Relaxed structures from a DFT study of these cases:
- Ni (Fm-3m)
- pseudomorphic Ni on Ti(0001)

They can include metastable forms and reference structures, such as a clean host or a free molecule. Learned potentials proposed many of the starting structures, and made any amorphous part.

Whole layers (NiTi8, net moment 2 μB), relaxed in r2SCAN+rVV10 with the first 2 atoms held:
9
Lattice="2.928 0 0 1.464 2.5357 0 0 0 38.2" pbc="T T F"
Ti 0 0 2
Ti 2.928 1.691 4.313
Ti 1.464 2.532 6.683
Ti 2.928 1.682 8.987
Ti 1.464 2.524 11.308
Ti 2.928 1.676 13.613
Ti 1.464 2.519 15.952
Ti 2.928 1.673 18.262
Ni 1.464 2.518 20.009

Whole layers (NiTi8, net moment 1.3 μB), relaxed in r2SCAN+rVV10 with the first 2 atoms held:
9
Lattice="2.928 0 0 1.464 2.5357 0 0 0 38.2" pbc="T T F"
Ti 0 0 2
Ti 2.928 1.691 4.313
Ti 2.928 0.002 6.68
Ti 2.928 1.694 8.984
Ti 2.928 0.005 11.305
Ti 2.928 1.696 13.601
Ti 2.928 0.007 15.962
Ti 2.928 1.698 18.231
Ni 1.464 0.853 19.985

Whole layers (NiTi8, net moment 0.7 μB), relaxed in PBEsol with the first 2 atoms held:
9
Lattice="2.9011 0 0 1.4506 2.5124 0 0 0 37.8489" pbc="T T F"
Ti 0 0 1.982
Ti 2.901 1.675 4.273
Ti 2.901 0.001 6.593
Ti 2.901 1.676 8.888
Ti 2.901 0.002 11.182
Ti 2.901 1.677 13.467
Ti 2.901 0.002 15.797
Ti 2.901 1.678 18.053
Ni 1.451 0.84 19.808

Whole layers (NiTi8, net moment 0.6 μB), relaxed in rev-vdW-DF2 with the first 2 atoms held:
9
Lattice="2.9159 0 0 1.458 2.5253 0 0 0 38.0422" pbc="T T F"
Ti 0 0 1.992
Ti 2.916 1.683 4.295
Ti 0 0 6.629
Ti 2.916 1.683 8.937
Ti 0 0 11.242
Ti 2.916 1.683 13.541
Ti 1.458 2.525 15.884
Ti 2.916 1.683 18.148
Ni 1.458 0.841 19.924

Whole layers (NiTi8, net moment 1.1 μB), relaxed in RPBE with the first 2 atoms held:
9
Lattice="2.9669 0 0 1.4835 2.5694 0 0 0 38.7077" pbc="T T F"
Ti 0 0 2.027
Ti 2.967 1.713 4.37
Ti 1.483 2.567 6.749
Ti 2.967 1.708 9.092
Ti 1.483 2.563 11.444
Ti 2.967 1.705 13.777
Ti 1.483 2.561 16.171
Ti 2.967 1.704 18.471
Ni 1.483 0.848 20.276

Whole layers (Ni2Ti8, net moment 2.5 μB), relaxed in r2SCAN+rVV10 with the first 2 atoms held:
10
Lattice="2.928 0 0 1.464 2.5357 0 0 0 38.2" pbc="T T F"
Ti 0 0 2
Ti 2.928 1.691 4.313
Ti 1.464 2.534 6.682
Ti 2.928 1.687 8.985
Ti 1.464 2.532 11.309
Ti 2.928 1.686 13.604
Ti 1.464 2.53 15.965
Ti 2.928 1.685 18.264
Ni 1.464 0.84 20.071
Ni 2.928 1.685 21.802

Whole layers (Ni2Ti8, net moment 2.5 μB), relaxed in r2SCAN+rVV10 with the first 2 atoms held:
10
Lattice="2.928 0 0 1.464 2.5357 0 0 0 38.2" pbc="T T F"
Ti 0 0 2
Ti 2.928 1.691 4.313
Ti 2.928 0.001 6.68
Ti 2.928 1.693 8.983
Ti 2.928 0.004 11.305
Ti 2.928 1.695 13.598
Ti 2.928 0.006 15.961
Ti 2.928 1.697 18.249
Ni 1.464 0.852 20.086
Ni 2.928 0.005 21.847

Whole layers (Ni2Ti8, net moment 1.4 μB), relaxed in PBEsol with the first 2 atoms held:
10
Lattice="2.9011 0 0 1.4506 2.5124 0 0 0 37.8489" pbc="T T F"
Ti 0 0 1.982
Ti 2.901 1.675 4.273
Ti 2.901 0.003 6.595
Ti 2.901 1.68 8.887
Ti 2.901 0.007 11.184
Ti 2.901 1.683 13.466
Ti 2.901 0.01 15.788
Ti 2.901 1.685 18.069
Ni 1.451 0.847 19.874
Ni 2.901 1.685 21.594

Whole layers (Ni2Ti8, net moment 1.3 μB), relaxed in rev-vdW-DF2 with the first 2 atoms held:
10
Lattice="2.9159 0 0 1.458 2.5253 0 0 0 38.0422" pbc="T T F"
Ti 0 0 1.992
Ti 2.916 1.683 4.295
Ti 0 0 6.63
Ti 2.916 1.683 8.936
Ti 1.458 2.525 11.245
Ti 2.916 1.683 13.54
Ti 1.458 2.524 15.876
Ti 2.916 1.683 18.165
Ni 1.458 0.841 19.986
Ni 2.916 1.683 21.744

Whole layers (Ni2Ti8, net moment 1.9 μB), relaxed in RPBE with the first 2 atoms held:
10
Lattice="2.9669 0 0 1.4835 2.5694 0 0 0 38.7077" pbc="T T F"
Ti 0 0 2.027
Ti 2.967 1.713 4.37
Ti 0 0 6.751
Ti 2.967 1.713 9.093
Ti 0 0 11.448
Ti 2.967 1.713 13.78
Ti 0 0 16.165
Ti 2.967 1.713 18.497
Ni 1.483 0.856 20.348
Ni 2.967 1.713 22.155

Whole layers (Ni3Ti8, net moment 3.4 μB), relaxed in r2SCAN+rVV10 with the first 2 atoms held:
11
Lattice="2.928 0 0 1.464 2.5357 0 0 0 38.2" pbc="T T F"
Ti 0 0 2
Ti 2.928 1.691 4.313
Ti 1.465 2.535 6.68
Ti 2.93 1.689 8.984
Ti 1.466 2.534 11.305
Ti 2.931 1.688 13.602
Ti 1.467 2.533 15.952
Ti 2.932 1.688 18.244
Ni 1.468 0.843 20.044
Ni 2.932 1.688 21.815
Ni 1.468 2.534 23.517

Whole layers (Ni3Ti8, net moment 2.9 μB), relaxed in r2SCAN+rVV10 with the first 2 atoms held:
11
Lattice="2.928 0 0 1.464 2.5357 0 0 0 38.2" pbc="T T F"
Ti 0 0 2
Ti 2.928 1.691 4.313
Ti 0 0 6.68
Ti 2.928 1.691 8.983
Ti 0 0 11.303
Ti 2.928 1.691 13.601
Ti 2.928 0.001 15.954
Ti 2.928 1.692 18.226
Ni 1.464 0.847 20.011
Ni 2.928 1.692 21.72
Ni 1.464 0.847 23.302

Whole layers (Ni3Ti8, net moment 2 μB), relaxed in PBEsol with the first 2 atoms held:
11
Lattice="2.9011 0 0 1.4506 2.5124 0 0 0 37.8489" pbc="T T F"
Ti 0 0 1.982
Ti 2.901 1.675 4.273
Ti 0 0 6.594
Ti 2.901 1.675 8.888
Ti 0 0 11.183
Ti 2.901 1.675 13.469
Ti 0 0 15.798
Ti 2.901 1.675 18.05
Ni 1.45 0.838 19.85
Ni 2.901 1.675 21.581
Ni 1.45 0.838 23.216

Whole layers (Ni3Ti8, net moment 0.7 μB), relaxed in rev-vdW-DF2 with the first 2 atoms held:
11
Lattice="2.9159 0 0 1.458 2.5253 0 0 0 38.0422" pbc="T T F"
Ti 0 0 1.992
Ti 2.916 1.683 4.295
Ti 1.458 2.525 6.629
Ti 2.916 1.683 8.936
Ti 1.458 2.524 11.243
Ti 2.916 1.682 13.541
Ti 1.458 2.524 15.885
Ti 2.916 1.682 18.145
Ni 1.458 0.84 19.961
Ni 2.916 1.682 21.723
Ni 1.458 0.84 23.385

Whole layers (Ni3Ti8, net moment 2.5 μB), relaxed in RPBE with the first 2 atoms held:
11
Lattice="2.9669 0 0 1.4835 2.5694 0 0 0 38.7077" pbc="T T F"
Ti 0 0 2.027
Ti 2.967 1.713 4.37
Ti 1.483 2.569 6.751
Ti 2.967 1.712 9.094
Ti 1.483 2.567 11.447
Ti 2.967 1.71 13.782
Ti 1.483 2.567 16.172
Ti 2.967 1.71 18.472
Ni 1.483 0.854 20.32
Ni 2.967 1.71 22.123
Ni 1.483 0.854 23.807

Whole layers (NiTi8), relaxed in r2SCAN+rVV10 with the first 2 atoms held:
9
Lattice="2.928 0 0 1.464 2.5357 0 0 0 38.2" pbc="T T F"
Ti 0 0 2
Ti 2.928 1.691 4.313
Ti 1.464 2.535 6.679
Ti 2.928 1.689 8.994
Ti 1.464 2.533 11.284
Ti 2.928 1.687 13.656
Ti 1.464 2.532 15.903
Ni 2.928 1.686 17.877
Ti 1.464 2.531 19.671

Whole layers (NiTi8, net moment 2.9 μB), relaxed in r2SCAN+rVV10 with the first 2 atoms held:
9
Lattice="2.928 0 0 1.464 2.5357 0 0 0 38.2" pbc="T T F"
Ti 0 0 2
Ti 2.928 1.691 4.313
Ti 0 0 6.679
Ti 2.928 1.69 8.992
Ti 0 0 11.283
Ti 2.928 1.69 13.658
Ti 1.464 2.535 15.9
Ni 2.928 1.69 17.906
Ti 1.464 0.845 19.773

Whole layers (NiTi8, net moment 0.3 μB), relaxed in PBEsol with the first 2 atoms held:
9
Lattice="2.9011 0 0 1.4506 2.5124 0 0 0 37.8489" pbc="T T F"
Ti 0 0 1.982
Ti 2.901 1.675 4.273
Ti 0 0 6.596
Ti 2.901 1.675 8.894
Ti 0 0 11.175
Ti 2.901 1.675 13.509
Ti 0 0 15.752
Ni 2.901 1.675 17.729
Ti 0 0 19.511

Whole layers (NiTi8, net moment 0.4 μB), relaxed in rev-vdW-DF2 with the first 2 atoms held:
9
Lattice="2.9159 0 0 1.458 2.5253 0 0 0 38.0422" pbc="T T F"
Ti 0 0 1.992
Ti 2.916 1.683 4.295
Ti 0 0 6.632
Ti 2.916 1.684 8.941
Ti 2.916 0.001 11.234
Ti 2.916 1.684 13.581
Ti 2.916 0.001 15.834
Ni 2.916 1.684 17.825
Ti 2.916 0.001 19.629

Whole layers (NiTi8, net moment 0.1 μB), relaxed in RPBE with the first 2 atoms held:
9
Lattice="2.9669 0 0 1.4835 2.5694 0 0 0 38.7077" pbc="T T F"
Ti 0 0 2.027
Ti 2.967 1.713 4.37
Ti 1.483 2.567 6.75
Ti 2.967 1.708 9.1
Ti 1.483 2.563 11.43
Ti 2.967 1.705 13.83
Ti 1.483 2.56 16.112
Ni 2.967 1.703 18.142
Ti 1.483 2.559 19.974
